Relaxed structures from a DFT study of Cl on S's site in free-standing monolayer 2H-WS2

They can include metastable forms and reference structures, such as a clean host or a free molecule. Learned potentials proposed many of the starting structures, and made any amorphous part.

A slab (ClS71W36, charge +2, net moment 1 μB), relaxed in r2SCAN+rVV10:
108
Lattice="19.0199 0 0 -9.5099 16.4717 0 0 0 19" pbc="T T F"
S 3.163 1.844 7.903
S 6.336 1.834 7.895
S 9.51 1.833 7.892
S 12.685 1.834 7.895
S 15.857 1.844 7.904
S -1.594 4.562 7.904
S 1.593 4.562 7.904
S 4.754 4.575 7.899
S 7.924 4.576 7.893
S 11.096 4.576 7.893
S 14.265 4.575 7.899
S -3.172 7.314 7.895
S 0 7.306 7.898
S 3.172 7.315 7.896
S 6.341 7.318 7.893
S 9.509 7.32 7.892
S 12.679 7.319 7.893
S -4.758 10.064 7.891
S -1.586 10.06 7.891
S 1.587 10.06 7.891
S 4.758 10.064 7.892
S 7.927 10.065 7.893
S 11.093 10.065 7.893
S -6.346 12.812 7.895
S -3.175 12.812 7.891
S 0 12.811 7.89
S 3.176 12.813 7.891
S 6.346 12.812 7.895
S 9.51 12.811 7.899
S -7.941 15.555 7.904
S -4.768 15.563 7.898
S -1.589 15.56 7.891
S 1.59 15.56 7.891
S 4.768 15.563 7.898
S 7.942 15.555 7.903
S -0.001 1.83 7.954
W 0.001 10.978 9.449
W -1.587 13.728 9.449
W 1.587 13.726 9.449
W 3.157 0.007 9.464
W 6.336 0.002 9.454
W 9.511 0.001 9.45
W 12.684 0.004 9.455
W 15.863 0.006 9.465
W 4.758 2.748 9.465
W 7.925 2.748 9.454
W 11.095 2.746 9.454
W 14.262 2.747 9.465
W 1.607 2.758 9.475
W 17.412 2.758 9.475
W 0 5.476 9.465
W 3.174 5.492 9.466
W 6.342 5.49 9.457
W 9.51 5.49 9.454
W 12.677 5.492 9.457
W 15.845 5.491 9.465
W -1.587 8.231 9.455
W 1.586 8.23 9.455
W 4.758 8.234 9.454
W 7.925 8.235 9.454
W 11.093 8.234 9.453
W 14.263 8.234 9.454
W -3.172 10.979 9.45
W 3.172 10.98 9.451
W 6.342 10.978 9.454
W 9.511 10.977 9.457
W 12.677 10.98 9.453
W -4.759 13.727 9.454
W 4.761 13.727 9.455
W 7.926 13.722 9.465
W 11.094 13.721 9.465
W 9.51 16.445 9.475
S 3.183 1.831 11.032
S 6.346 1.829 11.019
S 9.51 1.83 11.013
S 12.674 1.83 11.019
S 15.836 1.831 11.033
S -1.593 4.587 11.033
S 1.593 4.586 11.033
S 4.763 4.579 11.026
S 7.927 4.576 11.016
S 11.092 4.575 11.016
S 14.257 4.58 11.025
S -3.173 7.326 11.019
S 0 7.317 11.017
S 3.173 7.326 11.019
S 6.342 7.321 11.016
S 9.51 7.32 11.015
S 12.678 7.322 11.016
S -4.756 10.065 11.013
S -1.585 10.065 11.011
S 1.585 10.065 11.011
S 4.755 10.065 11.013
S 7.925 10.063 11.016
S 11.095 10.062 11.016
S -6.337 12.805 11.019
S -3.171 12.811 11.01
S 0 12.811 11.007
S 3.171 12.812 11.011
S 6.337 12.805 11.019
S 9.51 12.801 11.025
S -7.919 15.543 11.032
S 7.92 15.544 11.033
S -4.758 15.558 11.017
S -1.585 15.557 11.01
S 1.586 15.556 11.011
S 4.759 15.558 11.017
Cl -0.001 1.83 11.11

A slab (ClS71W36, charge +1), relaxed in r2SCAN+rVV10:
108
Lattice="19.0199 0 0 -9.5099 16.4717 0 0 0 19" pbc="T T F"
S 3.165 1.844 7.905
S 6.338 1.833 7.896
S 9.511 1.832 7.892
S 12.683 1.833 7.897
S 15.856 1.844 7.905
S -1.594 4.564 7.905
S 1.594 4.564 7.905
S 4.757 4.576 7.901
S 7.926 4.576 7.894
S 11.095 4.576 7.894
S 14.264 4.576 7.901
S -3.172 7.317 7.896
S 0.001 7.309 7.9
S 3.172 7.317 7.897
S 6.342 7.32 7.894
S 9.51 7.32 7.893
S 12.679 7.32 7.894
S -4.756 10.064 7.892
S -1.585 10.062 7.891
S 1.587 10.062 7.892
S 4.758 10.065 7.893
S 7.927 10.064 7.894
S 11.094 10.064 7.894
S -6.344 12.811 7.896
S -3.173 12.812 7.891
S 0.001 12.811 7.89
S 3.175 12.812 7.892
S 6.345 12.811 7.897
S 9.51 12.809 7.901
S -7.939 15.554 7.905
S -4.765 15.562 7.899
S -1.587 15.559 7.891
S 1.589 15.559 7.892
S 4.766 15.562 7.9
S 7.94 15.554 7.905
S 0 1.83 7.955
W 3.16 0.006 9.466
W 6.339 0.002 9.457
W 9.511 0.001 9.454
W 12.682 0.002 9.458
W 15.862 0.006 9.467
W 4.76 2.748 9.468
W 7.926 2.747 9.457
W 11.094 2.747 9.457
W 14.261 2.748 9.468
W 1.608 2.759 9.476
W 17.412 2.759 9.476
W 0 5.478 9.467
W 3.175 5.493 9.468
W 6.344 5.492 9.46
W 9.51 5.491 9.457
W 12.677 5.492 9.46
W 15.845 5.493 9.468
W -1.586 8.233 9.458
W 1.587 8.233 9.458
W 4.758 8.235 9.457
W 7.926 8.235 9.457
W 11.095 8.235 9.457
W 14.263 8.235 9.457
W -3.171 10.98 9.454
W 0.001 10.979 9.453
W 3.172 10.98 9.454
W 6.342 10.979 9.457
W 9.51 10.977 9.46
W 12.679 10.979 9.457
W -4.758 13.726 9.457
W -1.586 13.727 9.453
W 1.587 13.727 9.453
W 4.759 13.726 9.458
W 7.926 13.721 9.468
W 11.096 13.721 9.467
W 9.51 16.445 9.477
S 3.185 1.831 11.034
S 6.348 1.829 11.023
S 9.51 1.829 11.019
S 12.673 1.829 11.024
S 15.835 1.831 11.036
S -1.593 4.588 11.035
S 1.593 4.587 11.035
S 4.764 4.58 11.029
S 7.928 4.576 11.022
S 11.092 4.576 11.022
S 14.256 4.58 11.029
S -3.173 7.328 11.024
S 0 7.319 11.021
S 3.174 7.328 11.024
S 6.343 7.322 11.022
S 9.51 7.32 11.021
S 12.678 7.323 11.022
S -4.754 10.066 11.019
S -1.584 10.067 11.017
S 1.585 10.066 11.017
S 4.755 10.066 11.019
S 7.925 10.062 11.022
S 11.096 10.062 11.022
S -6.335 12.804 11.023
S -3.169 12.811 11.017
S 0.001 12.811 11.015
S 3.17 12.811 11.017
S 6.336 12.804 11.024
S 9.511 12.8 11.029
S -7.918 15.543 11.034
S 7.92 15.543 11.035
S -4.756 15.557 11.021
S -1.584 15.556 11.017
S 1.585 15.556 11.017
S 4.757 15.557 11.022
Cl 0 1.83 11.11

A slab (ClS71W36, net moment 1 μB), relaxed in r2SCAN+rVV10:
108
Lattice="19.0199 0 0 -9.5099 16.4717 0 0 0 19" pbc="T T F"
S 3.205 1.816 7.78
S 6.355 1.826 7.812
S 9.517 1.828 7.825
S 12.685 1.83 7.839
S 1.591 4.612 7.78
S 4.766 4.581 7.807
S 7.935 4.577 7.818
S 11.102 4.576 7.833
S 14.27 4.573 7.849
S -3.17 7.31 7.845
S -0.007 7.313 7.833
S 3.174 7.335 7.812
S 6.347 7.328 7.819
S 9.516 7.324 7.83
S 12.683 7.32 7.839
S -4.756 10.065 7.84
S -1.588 10.062 7.835
S 1.583 10.068 7.826
S 4.757 10.072 7.825
S 7.929 10.071 7.833
S 11.096 10.069 7.839
S -6.348 12.816 7.845
S -3.174 12.809 7.835
S -0.001 12.81 7.83
S 3.172 12.814 7.831
S 6.343 12.815 7.839
S 9.51 12.816 7.849
S -4.764 15.553 7.833
S -1.584 15.553 7.825
S 1.589 15.556 7.831
S 4.765 15.562 7.846
S -0.01 1.824 7.908
S 15.863 1.839 7.866
S -1.597 4.544 7.861
S -7.957 15.561 7.861
S 7.94 15.563 7.867
W 1.653 2.783 9.294
W 3.161 0.011 9.392
W 6.341 0.002 9.384
W 9.51 -0.001 9.389
W 12.678 -0.001 9.401
W 15.851 0 9.424
W 4.767 2.743 9.365
W 7.928 2.746 9.382
W 11.094 2.745 9.395
W 14.257 2.744 9.414
W 0.005 5.475 9.392
W 3.175 5.501 9.365
W 6.346 5.493 9.376
W 9.512 5.491 9.39
W 12.679 5.49 9.404
W 15.849 5.486 9.418
W -4.755 8.234 9.404
W -1.583 8.234 9.4
W 1.588 8.235 9.384
W 4.757 8.237 9.382
W 7.927 8.237 9.39
W 11.096 8.236 9.399
W -6.341 10.981 9.403
W -3.17 10.981 9.4
W 0 10.979 9.393
W 3.169 10.98 9.389
W 6.339 10.979 9.395
W 9.51 10.98 9.404
W -4.755 13.728 9.4
W -1.586 13.726 9.392
W 1.584 13.725 9.393
W 4.754 13.725 9.401
W 7.92 13.719 9.415
W 11.091 13.727 9.418
W 17.416 2.74 9.455
W 9.497 16.458 9.455
S 6.339 1.835 10.942
S 3.159 1.854 10.927
S 1.601 4.552 10.926
S 4.758 4.576 10.927
S 7.922 4.576 10.945
S 3.174 7.316 10.943
S 6.339 7.317 10.945
S 9.504 1.829 10.951
S 12.664 1.826 10.966
S 15.812 1.826 10.992
S -1.579 4.591 10.983
S 11.088 4.574 10.959
S 14.256 4.578 10.976
S -3.168 7.326 10.969
S 0.01 7.312 10.95
S 9.507 7.319 10.955
S 12.678 7.321 10.965
S -4.753 10.066 10.964
S -1.581 10.066 10.961
S 1.586 10.061 10.951
S 4.752 10.06 10.952
S 7.921 10.06 10.959
S 11.095 10.063 10.965
S -6.334 12.81 10.968
S -3.167 12.814 10.96
S -0.001 12.81 10.955
S 3.165 12.806 10.957
S 6.329 12.799 10.966
S 9.508 12.802 10.976
S 7.903 15.525 10.992
S -7.907 15.553 10.983
S -4.757 15.568 10.95
S -1.588 15.559 10.951
S 1.579 15.554 10.957
S 4.745 15.55 10.97
Cl -0.16 1.738 11.22

A slab (ClS71W36, net moment 1 μB), relaxed in r2SCAN+rVV10:
108
Lattice="19.0199 0 0 -9.5099 16.4717 0 0 0 19" pbc="T T F"
S 6.334 1.831 7.839
S 9.503 1.829 7.825
S 12.665 1.827 7.812
S 15.815 1.818 7.781
S -1.592 4.612 7.781
S 4.75 4.573 7.849
S 7.918 4.577 7.833
S 11.085 4.578 7.819
S 14.254 4.582 7.807
S -3.175 7.335 7.812
S 0.007 7.314 7.833
S 3.169 7.311 7.845
S 6.336 7.32 7.839
S 9.503 7.324 7.83
S 12.673 7.328 7.819
S -4.758 10.073 7.825
S -1.583 10.069 7.826
S 1.588 10.063 7.835
S 4.756 10.065 7.84
S 7.923 10.069 7.839
S 11.09 10.072 7.833
S -6.344 12.816 7.839
S -3.173 12.815 7.831
S 0.001 12.811 7.83
S 3.174 12.81 7.835
S 6.348 12.817 7.845
S 9.509 12.817 7.849
S -4.766 15.563 7.846
S -1.59 15.557 7.831
S 1.584 15.554 7.826
S 4.764 15.554 7.833
S 0.009 1.825 7.908
S 3.156 1.84 7.866
S 1.596 4.545 7.861
S -7.94 15.563 7.866
S 7.956 15.562 7.861
W 17.368 2.784 9.295
W 3.168 0.001 9.424
W 6.341 0 9.401
W 9.51 0 9.389
W 12.678 0.003 9.384
W 15.859 0.012 9.392
W 4.763 2.745 9.415
W 7.926 2.746 9.395
W 11.091 2.747 9.382
W 14.252 2.744 9.365
W -3.175 5.502 9.365
W -0.006 5.477 9.392
W 3.17 5.487 9.418
W 6.34 5.491 9.404
W 9.507 5.492 9.389
W 12.673 5.494 9.376
W -4.758 8.238 9.382
W -1.589 8.236 9.384
W 1.583 8.235 9.4
W 4.754 8.235 9.403
W 7.923 8.237 9.398
W 11.093 8.237 9.389
W -6.34 10.98 9.395
W -3.17 10.981 9.389
W 0 10.98 9.392
W 3.169 10.982 9.4
W 6.34 10.982 9.403
W 9.509 10.981 9.404
W -7.921 13.72 9.415
W -4.754 13.726 9.401
W -1.585 13.726 9.392
W 1.585 13.727 9.392
W 4.755 13.729 9.4
W 7.928 13.728 9.418
W 1.603 2.741 9.455
W -9.498 16.458 9.455
S 12.681 1.836 10.943
S 15.861 1.855 10.928
S -1.601 4.554 10.928
S 11.097 4.577 10.945
S 14.262 4.577 10.927
S -3.174 7.317 10.943
S 12.68 7.318 10.945
S 3.206 1.827 10.992
S 6.355 1.827 10.966
S 9.515 1.83 10.952
S 1.578 4.592 10.983
S 4.763 4.579 10.976
S 7.931 4.575 10.959
S -0.01 7.313 10.951
S 3.167 7.327 10.969
S 6.342 7.322 10.965
S 9.512 7.319 10.955
S -4.753 10.061 10.951
S -1.587 10.062 10.951
S 1.581 10.067 10.96
S 4.753 10.067 10.964
S 7.924 10.064 10.965
S 11.098 10.061 10.959
S -6.33 12.8 10.966
S -3.166 12.807 10.957
S 0 12.811 10.955
S 3.167 12.815 10.96
S 6.333 12.81 10.969
S 9.511 12.802 10.976
S -7.904 15.526 10.992
S -4.745 15.551 10.97
S -1.58 15.555 10.957
S 1.587 15.56 10.951
S 4.756 15.569 10.951
S 7.907 15.554 10.983
Cl 0.157 1.739 11.219

A slab (ClS71W36, net moment 1 μB), relaxed in HSE06:
108
Lattice="18.9535 0 0 -9.4768 16.4142 0 0 0 19" pbc="T T F"
S 3.198 1.804 7.778
S 6.334 1.818 7.811
S 9.484 1.822 7.825
S 12.642 1.824 7.84
S 1.581 4.602 7.779
S 4.749 4.565 7.806
S 7.907 4.561 7.818
S 11.064 4.56 7.833
S -3.159 7.285 7.848
S -0.009 7.289 7.835
S 3.162 7.311 7.811
S 6.324 7.303 7.818
S 9.483 7.299 7.83
S 12.639 7.295 7.841
S -4.74 10.03 7.842
S -1.584 10.028 7.837
S 1.576 10.033 7.827
S 4.741 10.038 7.825
S 7.902 10.037 7.833
S 11.057 10.034 7.841
S -6.327 12.771 7.848
S -3.164 12.764 7.837
S -0.002 12.765 7.831
S 3.161 12.77 7.832
S 6.321 12.772 7.84
S -4.748 15.497 7.835
S -1.578 15.498 7.826
S 1.584 15.502 7.832
S 4.749 15.508 7.847
S -0.012 1.817 7.908
S 15.81 1.834 7.872
S -1.592 4.527 7.867
S 14.22 4.557 7.851
S 9.478 12.772 7.851
S -7.932 15.507 7.867
S 7.914 15.511 7.873
W 1.649 2.775 9.284
W 3.151 0.007 9.391
W 6.32 0.002 9.38
W 9.477 -0.001 9.385
W 12.634 -0.001 9.397
W 15.794 0 9.423
W 4.751 2.733 9.359
W 7.901 2.736 9.377
W 11.055 2.735 9.39
W 14.206 2.735 9.412
W 0.001 5.46 9.391
W 3.163 5.483 9.358
W 6.324 5.474 9.37
W 9.478 5.472 9.385
W 12.635 5.472 9.4
W 15.793 5.468 9.417
W -4.739 8.206 9.401
W -1.579 8.206 9.398
W 1.582 8.207 9.381
W 4.74 8.21 9.377
W 7.899 8.208 9.385
W 11.057 8.207 9.395
W -6.319 10.943 9.401
W -3.159 10.943 9.397
W -0.001 10.942 9.389
W 3.158 10.943 9.385
W 6.317 10.941 9.39
W 9.477 10.942 9.401
W -4.739 13.679 9.398
W -1.58 13.678 9.389
W 1.579 13.678 9.389
W 4.737 13.677 9.397
W 7.893 13.671 9.412
W 11.053 13.679 9.417
W 17.358 2.731 9.458
W 9.465 16.403 9.458
S 3.148 1.849 10.916
S 6.317 1.829 10.933
S 9.471 1.824 10.942
S 1.596 4.537 10.915
S 4.74 4.56 10.915
S 7.894 4.56 10.935
S 11.049 4.559 10.95
S 0.01 7.29 10.944
S 3.163 7.291 10.933
S 6.316 7.291 10.935
S 9.473 7.293 10.946
S 1.581 10.027 10.943
S 4.735 10.025 10.942
S -0.001 12.766 10.947
S 3.154 12.762 10.948
S -4.738 15.513 10.944
S -1.582 15.505 10.943
S 1.573 15.5 10.948
S 12.619 1.82 10.958
S 15.753 1.82 10.985
S -1.573 4.579 10.978
S 14.205 4.562 10.969
S -3.158 7.302 10.962
S 12.632 7.296 10.957
S -4.737 10.032 10.958
S -1.576 10.032 10.953
S 7.893 10.025 10.95
S 11.056 10.027 10.957
S -6.311 12.764 10.962
S -3.156 12.769 10.953
S 6.307 12.754 10.958
S 9.474 12.756 10.969
S -7.877 15.498 10.978
S 4.726 15.495 10.963
S 7.874 15.469 10.986
Cl -0.176 1.722 11.222

A slab (ClS71W36, charge -1), relaxed in r2SCAN+rVV10:
108
Lattice="19.0199 0 0 -9.5099 16.4717 0 0 0 19" pbc="T T F"
S -0.029 1.814 7.647
S 3.194 1.823 7.608
S 1.59 4.598 7.609
S 4.768 4.583 7.648
S 6.352 1.827 7.655
S 9.519 1.829 7.678
S 12.692 1.828 7.695
S -1.591 4.506 7.733
S 7.937 4.578 7.671
S 11.106 4.576 7.693
S 14.274 4.572 7.709
S -3.166 7.297 7.707
S -0.009 7.31 7.674
S 3.173 7.332 7.656
S 6.348 7.33 7.671
S 9.519 7.325 7.688
S 12.686 7.319 7.701
S -4.758 10.064 7.698
S -1.59 10.06 7.688
S 1.583 10.068 7.675
S 4.759 10.073 7.678
S 7.931 10.075 7.693
S 11.097 10.072 7.701
S -6.359 12.826 7.706
S -3.177 12.809 7.688
S -0.001 12.81 7.68
S 3.176 12.817 7.686
S 6.345 12.822 7.695
S 9.512 12.82 7.709
S -7.989 15.586 7.733
S -4.767 15.553 7.673
S -1.583 15.553 7.674
S 1.594 15.557 7.686
S 4.777 15.569 7.706
S 15.906 1.851 7.768
S 7.973 15.594 7.769
W 1.58 2.74 9.091
W 3.164 0.027 9.225
W 6.336 0.003 9.227
W 9.508 -0.001 9.24
W 4.755 2.746 9.199
W 7.923 2.744 9.231
W 0.02 5.47 9.226
W 3.171 5.49 9.2
W 6.343 5.492 9.223
W 9.512 5.49 9.245
W 1.586 8.23 9.228
W 4.753 8.234 9.231
W 7.926 8.237 9.246
W 0 10.979 9.242
W 3.169 10.979 9.24
W -1.587 13.726 9.242
W 1.583 13.725 9.245
W 15.85 0 9.298
W 0.008 0.122 9.347
W -1.478 2.691 9.347
W 11.095 2.74 9.251
W 14.25 2.753 9.274
W 12.684 5.489 9.264
W 15.847 5.473 9.281
W -4.749 8.233 9.263
W -1.578 8.228 9.251
W 11.098 8.237 9.259
W -6.339 10.987 9.263
W -3.17 10.981 9.253
W 6.336 10.983 9.251
W 9.511 10.985 9.264
W -4.758 13.735 9.25
W 4.755 13.729 9.259
W 7.925 13.709 9.274
W 11.079 13.732 9.281
W 3.173 16.47 9.259
S 3.111 1.865 10.748
S 1.587 4.504 10.748
S 6.322 1.836 10.785
S 9.499 1.828 10.802
S 12.665 1.824 10.827
S 15.825 1.835 10.844
S -1.547 4.578 10.839
S 4.748 4.57 10.766
S 7.916 4.573 10.795
S 11.088 4.572 10.814
S 14.259 4.575 10.84
S -3.158 7.318 10.824
S 0.017 7.299 10.794
S 3.166 7.301 10.785
S 6.334 7.314 10.795
S 9.506 7.318 10.812
S 12.681 7.322 10.824
S -4.751 10.068 10.821
S -1.578 10.063 10.81
S 1.585 10.055 10.798
S 4.748 10.056 10.803
S 7.919 10.061 10.815
S 11.097 10.066 10.824
S -6.335 12.823 10.824
S -3.169 12.818 10.81
S -0.003 12.809 10.804
S 3.163 12.805 10.808
S 6.327 12.801 10.828
S 9.507 12.807 10.84
S 4.742 15.549 10.836
S 7.919 15.533 10.844
S -7.902 15.589 10.838
S -4.764 15.581 10.793
S -1.594 15.562 10.797
S 1.576 15.553 10.808
Cl -0.301 1.659 11.392

A slab (ClS71W36, charge -1, net moment 2 μB), relaxed in r2SCAN+rVV10:
108
Lattice="19.0199 0 0 -9.5099 16.4717 0 0 0 19" pbc="T T F"
S 0.011 1.834 7.745
S 3.197 1.82 7.701
S 6.352 1.826 7.735
S 9.517 1.829 7.749
S 1.59 4.601 7.701
S 4.764 4.58 7.729
S 7.933 4.577 7.743
S 3.173 7.331 7.735
S 6.345 7.327 7.743
S 1.582 10.065 7.748
S -1.587 15.553 7.748
S 12.691 1.83 7.76
S 15.872 1.843 7.789
S -1.601 4.51 7.798
S 11.102 4.577 7.756
S 14.269 4.575 7.77
S -3.168 7.315 7.758
S -0.009 7.304 7.754
S 9.516 7.324 7.755
S 12.684 7.322 7.763
S -4.755 10.066 7.762
S -1.588 10.061 7.757
S 4.758 10.072 7.75
S 7.93 10.071 7.758
S 11.099 10.069 7.764
S -6.344 12.816 7.76
S -3.175 12.81 7.757
S -0.001 12.81 7.751
S 3.172 12.813 7.753
S 6.347 12.821 7.761
S 9.512 12.815 7.771
S -7.988 15.575 7.8
S -4.772 15.555 7.754
S 1.588 15.556 7.753
S 4.766 15.562 7.764
S 7.949 15.57 7.793
W 1.625 2.765 9.214
W 3.155 0.019 9.311
W 6.336 0.002 9.306
W 9.508 -0.001 9.311
W 12.681 -0.001 9.321
W 15.849 0.001 9.342
W 4.762 2.744 9.287
W 7.926 2.745 9.305
W 11.099 2.742 9.317
W 14.259 2.751 9.335
W 0.008 5.465 9.31
W 3.173 5.496 9.286
W 6.344 5.492 9.299
W 9.51 5.491 9.313
W 12.681 5.492 9.325
W 15.839 5.5 9.332
W -4.747 8.235 9.325
W -1.585 8.23 9.32
W 1.585 8.229 9.306
W 4.756 8.236 9.305
W 7.926 8.235 9.314
W 11.097 8.237 9.322
W -6.336 10.987 9.326
W -3.168 10.981 9.321
W -0.001 10.98 9.314
W 3.168 10.979 9.311
W 6.34 10.985 9.317
W 9.512 10.982 9.326
W -4.759 13.728 9.321
W -1.586 13.725 9.314
W 1.583 13.725 9.314
W 4.755 13.726 9.322
W 7.928 13.718 9.337
W 11.099 13.712 9.335
W -0.044 0.082 9.375
W 17.48 2.662 9.37
S 3.15 1.853 10.847
S 1.595 4.545 10.846
S 6.334 1.834 10.864
S 9.506 1.829 10.872
S 12.673 1.826 10.887
S 15.819 1.82 10.918
S -1.58 4.554 10.882
S 4.754 4.574 10.851
S 7.92 4.574 10.868
S 11.091 4.575 10.88
S 14.261 4.581 10.893
S -3.164 7.326 10.895
S 0.007 7.301 10.869
S 3.17 7.312 10.863
S 6.337 7.316 10.868
S 9.508 7.319 10.878
S 12.681 7.323 10.886
S -4.751 10.067 10.886
S -1.581 10.063 10.88
S 1.584 10.058 10.872
S 4.752 10.062 10.872
S 7.922 10.062 10.881
S 11.098 10.065 10.886
S -6.33 12.813 10.896
S -3.169 12.815 10.881
S -0.001 12.81 10.876
S 3.165 12.807 10.877
S 6.332 12.807 10.888
S 9.513 12.804 10.896
S 7.901 15.536 10.917
S -7.937 15.57 10.885
S -4.766 15.571 10.87
S -1.591 15.559 10.872
S 1.579 15.554 10.876
S 4.748 15.552 10.891
Cl -0.121 1.755 11.299

A slab (ClS71W36, charge -1), relaxed in HSE06:
108
Lattice="18.9535 0 0 -9.4768 16.4142 0 0 0 19" pbc="T T F"
S 3.195 1.81 7.621
S 1.585 4.596 7.622
S -0.039 1.802 7.703
S 6.334 1.82 7.672
S 9.487 1.824 7.697
S 12.648 1.822 7.717
S 4.755 4.569 7.664
S 7.913 4.563 7.689
S 11.07 4.561 7.714
S 14.227 4.555 7.733
S -3.155 7.27 7.731
S -0.009 7.288 7.694
S 3.164 7.311 7.672
S 6.329 7.307 7.689
S 9.488 7.302 7.709
S 12.643 7.294 7.724
S -4.742 10.029 7.722
S -1.585 10.025 7.709
S 1.577 10.035 7.694
S 4.743 10.039 7.698
S 7.906 10.042 7.714
S 11.059 10.038 7.724
S -6.338 12.783 7.731
S -3.166 12.764 7.709
S -0.001 12.766 7.701
S 3.164 12.773 7.706
S 6.323 12.777 7.718
S 9.479 12.779 7.734
S -4.748 15.497 7.694
S -1.576 15.498 7.693
S 1.588 15.503 7.706
S 4.758 15.513 7.728
S 15.844 1.84 7.79
S -1.585 4.489 7.759
S -7.962 15.533 7.759
S 7.938 15.537 7.791
W 1.594 2.741 9.093
W 3.158 0.029 9.24
W 6.317 0.004 9.241
W 4.743 2.736 9.21
W 7.898 2.735 9.245
W 0.024 5.455 9.241
W 3.162 5.474 9.21
W 6.324 5.475 9.235
W 1.583 8.204 9.242
W 4.738 8.207 9.245
W 9.475 0 9.255
W 11.056 2.732 9.267
W 14.201 2.741 9.294
W 9.48 5.472 9.261
W 12.641 5.47 9.282
W 15.797 5.454 9.302
W -4.732 8.205 9.281
W -1.572 8.201 9.268
W 7.9 8.209 9.261
W 11.06 8.209 9.276
W -6.317 10.949 9.282
W -3.158 10.943 9.271
W 0 10.941 9.258
W 3.158 10.941 9.255
W 6.315 10.944 9.268
W 9.479 10.948 9.283
W -4.74 13.688 9.269
W -1.58 13.679 9.258
W 1.578 13.677 9.26
W 4.737 13.68 9.276
W 7.895 13.664 9.294
W 11.042 13.689 9.303
W 3.159 16.412 9.275
W 6.312 16.411 9.319
W -0.003 0.093 9.376
W -1.504 2.687 9.376
S 6.301 1.831 10.793
S 9.465 1.823 10.813
S 12.617 1.818 10.839
S 3.102 1.866 10.754
S 1.588 4.487 10.753
S 4.732 4.556 10.772
S 7.889 4.558 10.804
S 11.049 4.557 10.826
S -3.146 7.295 10.838
S 0.02 7.276 10.805
S 3.157 7.276 10.793
S 6.313 7.288 10.804
S 9.473 7.293 10.823
S 12.638 7.297 10.837
S -4.733 10.034 10.835
S -1.572 10.029 10.823
S 1.581 10.02 10.808
S 4.732 10.021 10.814
S 7.892 10.026 10.827
S 11.059 10.031 10.838
S -6.311 12.779 10.838
S -3.156 12.774 10.823
S -0.002 12.765 10.816
S 3.15 12.759 10.82
S 6.303 12.753 10.84
S -4.744 15.529 10.804
S -1.587 15.508 10.808
S 1.569 15.499 10.82
S 15.755 1.823 10.864
S -1.537 4.571 10.856
S 14.21 4.559 10.855
S 9.473 12.762 10.856
S -7.865 15.535 10.856
S 4.719 15.491 10.85
S 7.878 15.47 10.864
Cl -0.333 1.636 11.379

A slab (ClS71W36, charge -1, net moment 2 μB), relaxed in HSE06:
108
Lattice="18.9535 0 0 -9.4768 16.4142 0 0 0 19" pbc="T T F"
S 0.013 1.827 7.734
S 3.19 1.808 7.693
S 6.331 1.819 7.728
S 9.485 1.823 7.743
S 1.581 4.593 7.693
S 4.748 4.565 7.721
S 7.906 4.561 7.736
S -0.011 7.279 7.748
S 3.161 7.308 7.728
S 6.323 7.302 7.736
S 9.482 7.299 7.749
S 1.575 10.03 7.742
S 4.741 10.039 7.743
S -0.002 12.765 7.746
S 3.161 12.769 7.747
S -4.756 15.5 7.748
S -1.581 15.499 7.742
S 1.583 15.502 7.747
S 12.647 1.825 7.755
S 15.819 1.84 7.787
S -1.597 4.488 7.798
S 11.062 4.561 7.751
S 14.217 4.561 7.765
S -3.158 7.289 7.754
S 12.639 7.298 7.758
S -4.739 10.03 7.757
S -1.583 10.026 7.752
S 7.902 10.037 7.751
S 11.06 10.034 7.758
S -6.323 12.771 7.756
S -3.164 12.765 7.752
S 6.326 12.778 7.756
S 9.479 12.77 7.766
S -7.964 15.523 7.8
S 4.75 15.509 7.758
S 7.925 15.519 7.791
W 1.623 2.758 9.198
W 3.145 0.014 9.302
W 6.314 0.001 9.295
W 9.475 -0.001 9.3
W 12.636 -0.001 9.311
W 15.791 0.002 9.332
W 4.746 2.735 9.274
W 7.899 2.735 9.294
W 11.059 2.734 9.306
W 14.207 2.745 9.325
W 0.004 5.449 9.301
W 3.162 5.478 9.274
W 6.321 5.473 9.287
W 9.477 5.472 9.303
W 12.635 5.474 9.315
W 15.781 5.48 9.324
W -4.732 8.207 9.316
W -1.58 8.201 9.311
W 1.578 8.202 9.295
W 4.739 8.209 9.294
W 7.897 8.207 9.303
W 11.058 8.208 9.312
W -6.314 10.948 9.316
W -3.158 10.943 9.311
W -0.001 10.941 9.303
W 3.157 10.941 9.3
W 6.317 10.947 9.307
W 9.478 10.943 9.316
W -4.742 13.681 9.311
W -1.581 13.678 9.304
W 1.578 13.677 9.303
W 4.738 13.68 9.311
W 7.902 13.67 9.327
W 11.058 13.664 9.326
W -0.043 0.089 9.372
W -1.528 2.645 9.363
S 3.141 1.847 10.829
S 6.312 1.828 10.847
S 1.59 4.53 10.828
S 4.736 4.558 10.833
S 3.159 7.287 10.847
S 9.472 1.823 10.857
S 12.628 1.82 10.872
S 15.761 1.814 10.906
S -1.576 4.536 10.868
S 7.892 4.559 10.852
S 11.05 4.559 10.866
S 14.208 4.567 10.88
S -3.154 7.301 10.881
S 0.006 7.277 10.856
S 6.314 7.291 10.852
S 9.473 7.293 10.863
S 12.635 7.298 10.872
S -4.735 10.032 10.872
S -1.575 10.029 10.866
S 1.579 10.023 10.857
S 4.735 10.027 10.857
S 7.893 10.027 10.866
S 11.058 10.029 10.872
S -6.309 12.767 10.882
S -3.157 12.771 10.866
S -0.001 12.765 10.861
S 3.154 12.762 10.861
S 6.31 12.763 10.873
S 9.479 12.758 10.883
S -7.908 15.515 10.872
S -4.748 15.516 10.857
S -1.585 15.505 10.857
S 1.574 15.5 10.861
S 4.73 15.498 10.877
S 7.871 15.481 10.904
Cl -0.126 1.736 11.307
